Relaxed surfaces of ZrSn2 (Fddd)

Miller indices refer to the conventional cell with roughly a = 5.7 Å, b = 9.7 Å, c = 9.9 Å. A slab's termination, or an adsorbate's site, needn't be the most stable one. Unless it was free, the lattice is the bulk crystal's, which may come from another functional.

A (131) slab with H added as an adsorbate (HSn12Zr6), relaxed in RPBE with the first 9 atoms held:
19
Lattice="5.8068 0 0 -1.5069 8.9595 0 0 0 21.1975" pbc="T T F"
Sn 1.517 2.433 6.169
Sn 4.232 8.533 6.309
Zr 2.94 5.434 6.627
Sn 0.028 5.954 6.586
Sn 4.4 2.794 6.981
Zr 1.37 8.834 7.098
Sn 1.387 4.183 8.968
Zr 0.052 1.217 9.123
Sn 2.899 7.283 9.093
Zr 4.329 4.651 9.519
Sn 2.985 1.711 9.731
Sn -0.029 7.589 9.651
Sn -0.037 3.108 11.719
Zr 1.351 6.123 11.767
Sn 3.023 8.936 11.943
Zr 1.611 0.39 12.18
Sn 4.266 6.095 12.473
Sn 2.791 3.382 12.626
H 0.722 7.602 13.011

A (131) slab with H added as an adsorbate (HSn12Zr6), relaxed in RPBE with the first 9 atoms held:
19
Lattice="5.8068 0 0 -1.5069 8.9595 0 0 0 21.1975" pbc="T T F"
Sn 1.517 2.433 6.169
Sn 4.232 8.533 6.309
Zr 2.94 5.434 6.627
Sn 0.028 5.954 6.586
Sn 4.4 2.794 6.981
Zr 1.37 8.834 7.098
Sn 1.387 4.183 8.968
Zr 0.052 1.217 9.123
Sn 2.899 7.283 9.093
Zr 4.325 4.676 9.579
Sn 2.968 1.727 9.725
Sn -0.021 7.587 9.666
Zr 1.593 5.997 11.608
Sn 0.067 3.147 11.725
Sn 2.94 8.859 11.94
Zr 1.508 0.447 12.219
Sn 4.545 6.245 12.44
Sn 2.954 3.412 12.59
H -0.003 0.509 13.464

A (131) slab with O added as an adsorbate (OSn12Zr6), relaxed in RPBE with the first 9 atoms held:
19
Lattice="5.8068 0 0 -1.5069 8.9595 0 0 0 21.1975" pbc="T T F"
Sn 1.517 2.433 6.169
Sn 4.232 8.533 6.309
Zr 2.94 5.434 6.627
Sn 0.028 5.954 6.586
Sn 4.4 2.794 6.981
Zr 1.37 8.834 7.098
Sn 1.387 4.183 8.968
Zr 0.052 1.217 9.123
Sn 2.899 7.283 9.093
Zr 4.347 4.65 9.475
Sn 2.966 1.742 9.769
Sn -0.022 7.603 9.764
Sn 4.568 0.113 11.791
Sn 0.061 3.147 11.768
Zr 1.153 6.167 12.05
Zr 1.629 0.259 12.43
Sn 4.026 5.577 12.56
Sn 2.836 2.981 13.131
O 0.577 7.567 13.368

A (131) slab with O added as an adsorbate (OSn12Zr6), relaxed in RPBE with the first 9 atoms held:
19
Lattice="5.8068 0 0 -1.5069 8.9595 0 0 0 21.1975" pbc="T T F"
Sn 1.517 2.433 6.169
Sn 4.232 8.533 6.309
Zr 2.94 5.434 6.627
Sn 0.028 5.954 6.586
Sn 4.4 2.794 6.981
Zr 1.37 8.834 7.098
Sn 1.387 4.183 8.968
Zr 0.052 1.217 9.123
Sn 2.899 7.283 9.093
Zr 4.321 4.656 9.534
Sn -0.031 7.528 9.639
Sn 2.986 1.717 9.708
Zr 1.605 5.981 11.595
Sn 0.055 3.157 11.71
Sn 2.925 8.794 11.832
Sn 3.006 3.473 12.526
Sn 4.553 6.196 12.459
Zr 1.514 0.476 12.564
O 1.307 0.504 14.315
